Relaxed structures from a DFT study of a vacancy of B next to a vacancy of N in BN (F-43m)

They can include metastable forms and reference structures, such as a clean host or a free molecule. Learned potentials proposed many of the starting structures, and made any amorphous part.

A periodic cell (127 B and 127 N atoms, charge -1, net moment 1 μB), relaxed in HSE06:
254
Lattice="-7.1926 7.1926 7.1926 7.1926 -7.1926 7.1926 7.1926 7.1926 -7.1926" pbc="T T T"
N 4.504 4.501 -4.503
N 6.325 6.296 -4.527
B 3.601 3.601 -3.601
B 5.406 5.395 -3.612
N 4.501 2.702 -2.701
N 8.092 2.697 -2.696
N 2.704 4.502 -2.703
N 6.299 4.499 -2.703
N 4.504 6.296 -2.707
N 2.697 8.094 -2.696
B 3.591 1.802 -1.8
B 7.191 1.798 -1.797
B 1.803 3.594 -1.802
B 5.395 3.599 -1.802
B 8.991 3.595 -1.796
B 3.602 5.395 -1.804
B 7.194 5.396 -1.8
B 1.798 7.194 -1.798
B 5.397 7.193 -1.804
B 3.594 8.994 -1.797
B 1.791 10.807 -1.782
N 4.491 0.897 -0.897
N 8.09 0.9 -0.898
N 11.682 0.901 -0.899
N 0.95 0.975 -0.938
N 2.716 2.715 -0.9
N 6.292 2.698 -0.9
N 9.887 2.699 -0.898
N 0.899 4.497 -0.901
N 4.502 4.502 -0.902
N 8.09 4.497 -0.899
N 2.7 6.294 -0.902
N 6.295 6.295 -0.901
N 0.899 8.093 -0.898
N 4.496 8.092 -0.901
N 2.696 9.894 -0.894
N 0.894 11.714 -0.862
B 3.584 -0.003 0.004
B 7.192 0.001 0
B 10.795 0.002 -0.002
B 1.771 1.777 -0.031
B 5.389 1.796 -0.001
B 8.99 1.8 0.002
B 3.596 3.597 -0.007
B 7.19 3.597 0.002
B 1.797 5.391 -0.003
B 5.395 5.396 -0.001
B -0.001 7.193 0
B 3.597 7.191 0
B 1.798 8.991 0.003
B 0.003 10.801 0.004
N 4.497 -0.903 0.903
N 8.091 -0.897 0.898
N 2.677 0.87 0.896
N 6.292 0.898 0.899
N 9.887 0.903 0.901
N 0.897 2.7 0.895
N 4.489 2.691 0.897
N 8.089 2.7 0.901
N 2.696 4.496 0.896
N 6.291 4.495 0.899
N 0.897 6.294 0.898
N 4.495 6.293 0.898
N -0.899 8.093 0.899
N 2.698 8.09 0.899
N 0.903 9.888 0.903
N -0.87 11.707 0.896
B 7.195 -1.797 1.797
B 1.809 -0.042 1.796
B 5.394 -0.003 1.798
B 8.992 0.004 1.798
B 12.597 -0.008 1.771
B 0.008 1.788 1.771
B 3.583 1.785 1.792
B 7.189 1.799 1.799
B 10.786 1.803 1.799
B 1.792 3.591 1.788
B 5.388 3.592 1.798
B 8.985 3.603 1.804
B -0.004 5.393 1.798
B 3.593 5.391 1.796
B 7.188 5.397 1.805
B -1.8 7.196 1.799
B 1.797 7.19 1.797
B 5.395 7.19 1.804
B 0.002 8.991 1.798
B 3.601 8.986 1.802
B -1.785 10.802 1.792
B 1.805 10.782 1.804
B 0.042 12.576 1.796
N 4.5 -2.701 2.701
N 8.094 -2.691 2.692
N 2.699 -0.911 2.697
N 6.295 -0.898 2.698
N 9.891 -0.896 2.695
N 0.896 0.867 2.666
N 4.492 0.894 2.695
N 8.09 0.903 2.7
N 11.684 0.901 2.7
N -0.901 2.701 2.7
N 2.691 2.689 2.69
N 6.29 2.694 2.696
N 9.885 2.703 2.703
N -2.703 4.5 2.703
N 0.895 4.494 2.695
N 4.489 4.49 2.693
N 8.087 4.5 2.703
N -0.903 6.295 2.7
N 2.691 6.291 2.692
N 6.291 6.293 2.699
N -2.694 8.095 2.696
N 0.898 8.09 2.698
N 4.496 8.089 2.699
N -0.894 9.893 2.695
N 2.701 9.885 2.701
N 0.911 11.686 2.697
B 3.602 -3.602 3.602
B 7.2 -3.596 3.597
B 1.804 -1.804 3.599
B 5.398 -1.8 3.599
B 8.994 -1.796 3.593
B 0.004 -0.004 3.581
B 3.598 -0.003 3.596
B 7.193 0.002 3.598
B 10.79 0.002 3.593
B -1.799 1.799 3.593
B 1.798 1.786 3.581
B 5.391 1.798 3.595
B 8.988 1.805 3.602
B -3.603 3.603 3.603
B -0.002 3.596 3.593
B 3.592 3.591 3.591
B 7.184 3.603 3.603
B -1.805 5.397 3.603
B 1.795 5.391 3.593
B 5.39 5.392 3.603
B -3.603 7.201 3.603
B -0.002 7.192 3.598
B 3.596 7.185 3.597
B -1.798 8.994 3.595
B 1.8 8.987 3.599
B 0.003 10.787 3.596
N 4.497 -4.497 4.499
N 8.096 -4.477 4.481
N 2.7 -2.7 4.498
N 6.295 -2.695 4.496
N 0.901 -0.901 4.491
N 4.496 -0.9 4.496
N 8.093 -0.897 4.495
N -0.897 0.897 4.487
N 2.694 0.894 4.489
N 6.293 0.9 4.496
N -2.7 2.7 4.497
N 0.896 2.688 4.486
N 4.49 2.691 4.491
N 8.089 2.705 4.505
N -4.504 4.503 4.507
N -0.902 4.496 4.497
N 2.69 4.489 4.49
N 6.289 4.485 4.49
N -2.706 6.296 4.505
N 0.897 6.292 4.495
N 4.477 6.289 4.481
N -4.485 8.096 4.49
N -0.901 8.092 4.496
N 2.695 8.09 4.496
B 7.217 -5.418 5.423
B 5.4 -3.601 5.398
B 3.597 -1.799 5.397
B 7.194 -1.8 5.395
B 1.796 -0.002 5.392
B 5.395 0.001 5.396
B -0.001 1.795 5.389
B 3.593 1.797 5.391
B 7.191 1.804 5.398
B -1.801 3.598 5.396
B 1.797 3.591 5.389
B 5.39 3.601 5.393
B -3.614 5.401 5.41
B -0.001 5.394 5.395
B 3.599 5.39 5.39
B 7.16 5.44 5.439
B -5.441 7.225 5.439
B -1.805 7.194 5.398
B 1.8 7.191 5.395
B 5.418 7.168 5.423
B 3.6 8.985 5.398
N 6.291 -4.489 6.294
N 4.493 -2.694 6.295
N 2.696 -0.898 6.294
N 6.292 -0.898 6.294
N 0.897 0.897 6.291
N 4.494 0.9 6.293
N -0.9 2.696 6.292
N 2.691 2.69 6.291
N 6.295 2.701 6.296
N -2.701 4.497 6.299
N 0.898 4.493 6.291
N 4.477 4.476 6.292
N 6.218 6.242 6.254
N -4.521 6.298 6.331
N -0.9 6.293 6.295
N 2.695 6.293 6.292
B 5.396 -5.396 7.176
B 3.591 -3.591 7.194
B 7.19 -3.603 7.19
B 1.795 -1.795 7.196
B 5.392 -1.798 7.195
B -0.001 0 7.194
B 3.595 0.003 7.194
B -1.797 1.796 7.193
B 1.797 1.797 7.192
B 5.397 1.804 7.192
B -3.595 3.594 7.196
B 0.001 3.595 7.192
B 3.595 3.596 7.185
B -5.389 5.388 7.234
B -1.799 5.394 7.196
B 1.801 5.395 7.19
B 5.415 5.421 7.162
N 4.482 -4.483 8.094
N 2.692 -2.692 8.095
N 6.289 -2.694 8.093
N 0.897 -0.897 8.093
N 4.492 -0.897 8.094
N -0.899 0.899 8.092
N 2.698 0.902 8.092
N -2.695 2.695 8.094
N 0.899 2.697 8.091
N 4.502 2.703 8.089
N -4.493 4.493 8.105
N -0.898 4.494 8.092
N 2.697 4.496 8.089
N 4.493 6.295 8.088
N 6.207 -6.207 8.156
B 5.39 -3.593 8.991
B 3.589 -1.793 8.997
B 1.795 0.004 8.998
B 0.002 1.797 8.996
B 3.6 1.804 8.991
B -1.793 3.592 8.995
B 1.801 3.599 8.989
B -3.589 5.387 8.996
B 3.602 5.401 8.981
N 2.693 -0.895 9.896
N 0.9 0.902 9.892
N -0.897 2.696 9.891
N 2.703 2.703 9.885
B 1.783 -1.783 10.808
B -0.003 0.003 10.808
B -1.789 1.788 10.802
B 1.8 1.803 10.796
N 0.889 -0.889 11.703
N -0.897 0.897 11.694

A periodic cell (127 B and 127 N atoms, charge -2), relaxed in r2SCAN:
254
Lattice="-7.2192 7.2192 7.2192 7.2192 -7.2192 7.2192 7.2192 7.2192 -7.2192" pbc="T T T"
B 5.412 7.257 -5.414
N 4.521 4.525 -4.522
N 8.127 4.493 -4.49
N 6.32 6.351 -4.535
N 4.509 8.135 -4.51
B 3.618 3.619 -3.619
B 7.231 3.612 -3.613
B 5.423 5.431 -3.629
B 3.609 7.224 -3.609
N 4.521 2.718 -2.717
N 8.125 2.701 -2.699
N 2.714 4.522 -2.715
N 6.321 4.522 -2.715
N 4.514 6.325 -2.712
N 2.704 8.124 -2.705
B 3.605 1.811 -1.812
B 7.221 1.805 -1.804
B 10.847 1.796 -1.788
B 1.81 3.604 -1.81
B 5.417 3.617 -1.814
B 9.029 3.606 -1.802
B 3.613 5.417 -1.81
B 7.221 5.419 -1.812
B 1.802 7.22 -1.803
B 5.414 7.224 -1.806
B 3.603 9.03 -1.798
B 1.79 10.846 -1.791
N 0.967 0.971 -0.968
N 8.122 0.901 -0.9
N 11.753 0.898 -0.869
N 2.726 2.729 -0.909
N 6.317 2.71 -0.906
N 9.93 2.704 -0.895
N 0.9 4.508 -0.901
N 4.518 4.52 -0.907
N 8.122 4.513 -0.903
N 2.706 6.316 -0.903
N 6.317 6.32 -0.904
N 0.901 8.121 -0.902
N 4.51 8.122 -0.9
N 2.705 9.927 -0.898
N 0.896 11.733 -0.897
B 7.218 0 0
B 10.846 0.004 0.004
B 1.767 1.76 -0.038
B 5.407 1.803 -0.005
B 9.025 1.804 0.004
B -0.004 3.592 0.004
B 3.606 3.606 -0.012
B 7.216 3.611 -0.001
B 1.8 5.407 -0.002
B 5.414 5.415 -0.003
B -0.001 7.22 0
B 3.608 7.218 0.002
B 1.803 9.029 0.004
B 0.001 10.848 -0.002
N 8.122 -0.9 0.902
N 11.753 -0.869 0.899
N 2.702 0.894 0.895
N 6.315 0.9 0.9
N 9.924 0.907 0.908
N 0.869 2.685 0.898
N 4.508 2.704 0.896
N 8.119 2.708 0.903
N -0.908 4.513 0.908
N 2.697 4.504 0.897
N 6.314 4.511 0.9
N 0.899 6.315 0.902
N 4.509 6.313 0.901
N -0.901 8.122 0.9
N 2.708 8.119 0.905
N 0.906 9.925 0.905
N -0.895 11.736 0.895
N 0.967 -0.968 0.972
B 3.605 -1.812 1.811
B 7.221 -1.804 1.805
B 10.847 -1.788 1.796
B 1.767 -0.038 1.76
B 5.407 -0.006 1.803
B 9.025 0.004 1.804
B -0.039 1.805 1.805
B 3.592 1.788 1.788
B 7.213 1.803 1.803
B 10.822 1.812 1.812
B -1.813 3.615 1.813
B 1.788 3.59 1.796
B 5.405 3.603 1.8
B 9.017 3.615 1.811
B -0.005 5.412 1.805
B 3.601 5.405 1.802
B 7.214 5.415 1.81
B -1.804 7.225 1.803
B 1.803 7.216 1.805
B 5.415 7.214 1.811
B 0.005 9.03 1.803
B 3.616 9.019 1.813
B -1.788 10.846 1.788
B 1.812 10.833 1.811
B 0.037 12.671 1.76
N 4.521 -2.717 2.718
N 8.125 -2.699 2.701
N 2.726 -0.909 2.729
N 6.317 -0.906 2.71
N 9.93 -0.895 2.704
N 0.869 0.898 2.685
N 4.508 0.896 2.704
N 8.119 0.903 2.708
N -0.917 2.709 2.709
N 2.693 2.697 2.697
N 6.311 2.699 2.699
N 9.919 2.713 2.713
N -2.714 4.518 2.713
N 0.894 4.507 2.704
N 4.501 4.503 2.697
N 8.116 4.513 2.708
N -0.904 6.319 2.708
N 2.698 6.312 2.701
N 6.313 6.313 2.706
N -2.7 8.126 2.699
N 0.905 8.12 2.71
N 4.515 8.115 2.71
N -0.897 9.93 2.704
N 2.716 9.916 2.718
B 3.618 -3.619 3.619
B 7.231 -3.613 3.613
B 1.81 -1.811 3.604
B 5.417 -1.814 3.618
B 9.029 -1.802 3.606
B -0.004 0.004 3.592
B 3.606 -0.013 3.606
B 7.216 -0.001 3.611
B -1.813 1.812 3.615
B 1.788 1.796 3.59
B 5.405 1.799 3.603
B 9.017 1.811 3.615
B -3.621 3.62 3.62
B -0.006 3.609 3.609
B 3.599 3.6 3.6
B 7.205 3.61 3.611
B -1.811 5.421 3.615
B 1.801 5.409 3.606
B 5.407 5.407 3.614
B -3.611 7.232 3.611
B 0.001 7.221 3.611
B 3.612 7.207 3.612
B -1.8 9.032 3.603
B 1.813 9.021 3.617
N 4.521 -4.522 4.525
N 8.127 -4.49 4.493
N 2.714 -2.715 4.522
N 6.321 -2.715 4.522
N 0.9 -0.901 4.508
N 4.518 -0.907 4.52
N 8.122 -0.903 4.513
N -0.908 0.908 4.514
N 2.697 0.897 4.505
N 6.314 0.9 4.511
N -2.714 2.713 4.518
N 0.894 2.704 4.507
N 4.501 2.697 4.503
N 8.116 2.708 4.513
N -4.519 4.518 4.519
N -0.906 4.514 4.514
N 2.697 4.504 4.505
N 6.306 4.49 4.49
N -2.708 6.321 4.513
N 0.902 6.316 4.513
N 4.49 6.31 4.493
N -4.491 8.131 4.49
N -0.901 8.124 4.511
N 2.714 8.116 4.522
B 5.423 -3.629 5.431
B 3.613 -1.81 5.418
B 7.221 -1.812 5.419
B 1.8 -0.002 5.407
B 5.414 -0.003 5.416
B -0.005 1.804 5.413
B 3.601 1.802 5.406
B 7.214 1.81 5.415
B -1.811 3.615 5.421
B 1.801 3.606 5.409
B 5.407 3.613 5.407
B -3.627 5.428 5.429
B -0.002 5.416 5.416
B 3.615 5.409 5.409
B -1.811 7.223 5.415
B 1.811 7.217 5.419
B 7.186 5.452 5.452
B 5.459 7.181 5.452
B -5.453 7.251 5.452
N 4.514 -2.712 6.325
N 2.706 -0.903 6.316
N 6.317 -0.904 6.32
N 0.899 0.901 6.316
N 4.509 0.901 6.314
N -0.904 2.708 6.319
N 2.698 2.701 6.312
N 6.313 2.705 6.313
N -2.708 4.513 6.321
N 0.902 4.512 6.316
N 4.49 4.493 6.31
N -4.515 6.322 6.322
N -0.903 6.317 6.317
N 2.71 6.318 6.318
N 6.247 6.251 6.252
N -2.706 8.124 6.313
N 6.32 -4.535 6.351
B 3.609 -3.61 7.225
B 1.802 -1.803 7.22
B 5.414 -1.807 7.224
B -0.001 0 7.22
B 3.608 0.002 7.218
B -1.804 1.803 7.225
B 1.803 1.805 7.217
B 5.415 1.811 7.214
B -3.611 3.61 7.232
B 0.001 3.611 7.221
B 3.612 3.612 7.207
B -1.811 5.415 7.223
B 1.811 5.418 7.217
B 5.459 5.452 7.181
B -3.629 7.217 7.217
B 5.412 -5.414 7.257
B -5.453 5.452 7.251
N 4.509 -4.51 8.136
N 2.704 -2.705 8.125
N 0.901 -0.902 8.121
N 4.51 -0.9 8.122
N -0.901 0.9 8.123
N 2.708 0.905 8.119
N -2.7 2.699 8.126
N 0.905 2.71 8.12
N 4.515 2.71 8.115
N -4.491 4.49 8.131
N -0.901 4.511 8.124
N 2.714 4.521 8.117
N -2.706 6.312 8.124
B 3.603 -1.798 9.03
B 1.803 0.004 9.029
B 0.005 1.803 9.031
B 3.616 1.813 9.019
B -1.8 3.603 9.032
B 1.813 3.617 9.021
N 2.705 -0.898 9.927
N 0.906 0.905 9.925
N -0.897 2.704 9.93
N 2.716 2.718 9.917
B 1.79 -1.791 10.846
B 0.001 -0.002 10.848
B -1.788 1.788 10.846
B 1.812 1.811 10.833
N 0.896 -0.897 11.733
N -0.895 0.895 11.736
B 0.037 1.76 12.671

A periodic cell (127 B and 127 N atoms, charge -2), relaxed in HSE06:
254
Lattice="-7.1926 7.1926 7.1926 7.1926 -7.1926 7.1926 7.1926 7.1926 -7.1926" pbc="T T T"
B 7.233 5.396 -5.396
N 4.507 4.505 -4.505
N 8.105 4.494 -4.494
N 6.327 6.298 -4.519
N 4.477 8.097 -4.474
B 3.605 3.605 -3.605
B 7.197 3.597 -3.597
B 5.411 5.404 -3.616
B 3.598 7.204 -3.599
N 4.504 2.704 -2.704
N 8.094 2.696 -2.696
N 2.706 4.505 -2.706
N 6.3 4.499 -2.702
N 4.504 6.298 -2.705
N 2.691 8.096 -2.689
B 3.59 1.804 -1.803
B 7.193 1.797 -1.797
B 10.805 1.785 -1.785
B 1.803 3.592 -1.805
B 5.397 3.6 -1.803
B 8.996 3.591 -1.792
B 3.603 5.397 -1.807
B 7.196 5.395 -1.8
B 1.797 7.195 -1.797
B 5.398 7.195 -1.805
B 3.592 8.996 -1.795
B 1.789 10.809 -1.781
N 0.967 0.964 -0.964
N 4.491 0.898 -0.898
N 8.091 0.899 -0.899
N 11.689 0.894 -0.894
N 2.718 2.716 -0.904
N 6.293 2.697 -0.9
N 9.89 2.697 -0.895
N 4.503 4.502 -0.903
N 8.092 4.495 -0.897
N 2.7 6.295 -0.902
N 6.296 6.295 -0.9
N 0.898 8.093 -0.897
N 4.495 8.093 -0.9
N 2.694 9.895 -0.892
N 0.895 11.712 -0.866
B 3.578 -0.003 0.003
B 7.193 0 0
B 10.807 0.002 -0.002
B 1.755 1.764 -0.037
B 5.387 1.795 -0.002
B 8.996 1.798 0.004
B 3.593 3.595 -0.011
B 7.191 3.595 0.002
B 1.796 5.388 -0.005
B 5.395 5.395 -0.002
B -0.001 7.192 0
B 3.597 7.191 -0.001
B 1.797 8.993 0.004
B 0.003 10.807 0.003
N 4.496 -0.903 0.904
N 8.092 -0.896 0.897
N 11.692 -0.892 0.892
N 2.673 0.866 0.895
N 6.292 0.897 0.898
N 9.888 0.903 0.902
N 0.892 2.693 0.892
N 4.487 2.688 0.895
N 8.089 2.698 0.901
N 2.694 4.493 0.894
N 6.29 4.493 0.898
N 0.896 6.293 0.897
N 4.494 6.292 0.897
N -0.897 8.093 0.898
N 2.698 8.09 0.899
N 0.903 9.889 0.904
N -0.866 11.712 0.895
N -0.965 0.964 0.968
B 3.601 -1.805 1.805
B 7.197 -1.796 1.796
B 10.805 -1.782 1.782
B 1.796 -0.041 1.797
B 5.392 -0.004 1.798
B 8.997 0.005 1.797
B 12.621 0.037 1.756
B -0.037 1.764 1.756
B 3.576 1.782 1.789
B 7.19 1.797 1.798
B 10.793 1.805 1.804
B -1.805 3.592 1.804
B 1.782 3.58 1.782
B 5.386 3.589 1.795
B 8.986 3.603 1.806
B -0.005 5.388 1.797
B 3.59 5.387 1.794
B 7.187 5.396 1.805
B -1.798 7.195 1.798
B 1.796 7.188 1.796
B 5.395 7.189 1.803
B 0.004 8.993 1.798
B 3.601 8.985 1.804
B -1.782 10.809 1.789
B 1.805 10.784 1.805
N 4.5 -2.702 2.703
N 8.095 -2.689 2.689
N 2.698 -0.912 2.699
N 6.295 -0.899 2.698
N 9.892 -0.893 2.694
N 0.895 0.866 2.674
N 4.49 0.892 2.694
N 8.09 0.902 2.7
N -0.905 2.716 2.718
N 2.687 2.685 2.688
N 6.289 2.69 2.691
N 9.88 2.706 2.707
N -2.706 4.505 2.707
N 0.893 4.493 2.694
N 4.486 4.486 2.688
N 8.086 4.499 2.7
N -0.903 6.295 2.7
N 2.689 6.29 2.689
N 6.289 6.291 2.696
N -2.69 8.096 2.691
N 0.899 8.09 2.698
N 4.496 8.088 2.698
N -0.892 9.895 2.694
N 2.702 9.885 2.703
B 3.606 -3.606 3.606
B 7.204 -3.597 3.597
B 1.805 -1.805 3.601
B 5.4 -1.803 3.601
B 8.998 -1.793 3.59
B 0.003 -0.003 3.579
B 3.595 -0.005 3.596
B 7.194 0.001 3.597
B -1.804 1.804 3.59
B 1.789 1.782 3.577
B 5.389 1.796 3.593
B 8.988 1.807 3.604
B -3.605 3.605 3.605
B -0.012 3.595 3.594
B 3.587 3.587 3.588
B 7.181 3.599 3.598
B -1.807 5.397 3.604
B 1.793 5.387 3.59
B 5.388 5.389 3.601
B -3.599 7.204 3.598
B -0.002 7.191 3.597
B 3.596 7.181 3.597
B -1.796 8.996 3.593
B 1.803 8.985 3.602
N 4.501 -4.501 4.501
N 8.099 -4.474 4.475
N 2.702 -2.703 4.501
N 6.297 -2.697 4.496
N 0.903 -0.903 4.497
N 4.497 -0.901 4.497
N 8.093 -0.897 4.495
N -0.898 0.898 4.491
N 2.694 0.892 4.491
N 6.292 0.9 4.496
N -2.705 2.704 4.505
N 0.894 2.688 4.488
N 4.488 2.688 4.488
N 8.087 2.705 4.505
N -4.505 4.505 4.508
N -0.903 4.502 4.503
N 2.688 4.486 4.487
N 6.288 4.475 4.477
N -2.705 6.298 4.505
N 0.897 6.292 4.495
N 4.474 6.286 4.475
N -4.475 8.097 4.477
N -0.9 8.093 4.496
N 2.697 8.088 4.496
B 7.223 -5.43 5.43
B 5.407 -3.612 5.408
B 3.601 -1.803 5.4
B 7.196 -1.803 5.395
B 1.797 -0.004 5.393
B 5.395 0 5.396
B -0.002 1.795 5.387
B 3.592 1.796 5.389
B 7.19 1.806 5.398
B -1.804 3.6 5.397
B 1.795 3.589 5.386
B 5.389 3.603 5.389
B -3.616 5.404 5.411
B -0.003 5.395 5.395
B 3.6 5.389 5.388
B 7.155 5.437 5.429
B -1.806 7.195 5.398
B 1.803 7.189 5.395
B 5.429 7.162 5.43
N 6.228 6.225 6.228
N 6.298 -4.497 6.299
N 4.496 -2.697 6.297
N 8.094 -2.696 6.29
N 2.698 -0.899 6.295
N 6.293 -0.899 6.294
N 0.898 0.897 6.292
N 4.495 0.9 6.293
N -0.9 2.697 6.293
N 2.691 2.69 6.29
N 6.295 2.702 6.295
N -2.702 4.499 6.301
N 0.898 4.493 6.29
N 4.477 4.475 6.288
N -4.519 6.298 6.327
N -0.901 6.295 6.296
N 2.695 6.291 6.29
B 5.43 -5.43 7.224
B 3.596 -3.597 7.204
B 7.19 -3.614 7.191
B 1.796 -1.796 7.198
B 5.395 -1.803 7.196
B -0.001 0 7.193
B 3.597 0.001 7.195
B -1.797 1.797 7.193
B 1.797 1.797 7.19
B 5.398 1.806 7.191
B -3.597 3.597 7.198
B 0.001 3.595 7.191
B 3.598 3.599 7.181
B -5.397 5.396 7.233
B -1.8 5.395 7.197
B 1.804 5.396 7.188
B 5.429 5.437 7.156
N 4.474 -4.474 8.1
N 2.689 -2.689 8.096
N 6.289 -2.696 8.094
N 0.896 -0.896 8.093
N 4.494 -0.897 8.094
N -0.899 0.899 8.092
N 2.699 0.902 8.091
N -2.696 2.696 8.094
N 0.901 2.698 8.09
N 4.504 2.705 8.087
N -4.495 4.494 8.105
N -0.898 4.495 8.092
N 2.699 4.499 8.086
B 3.59 -1.793 8.998
B 1.796 0.005 8.997
B 0.003 1.798 8.996
B 3.603 1.807 8.988
B -1.793 3.591 8.996
B 1.805 3.603 8.986
N 2.694 -0.893 9.893
N 0.901 0.903 9.889
N -0.896 2.696 9.89
N 2.706 2.706 9.881
B 1.782 -1.782 10.805
B -0.002 0.002 10.807
B -1.785 1.785 10.805
B 1.803 1.805 10.793
N 0.892 -0.892 11.692
N -0.895 0.894 11.69
B 1.755 0.037 12.622
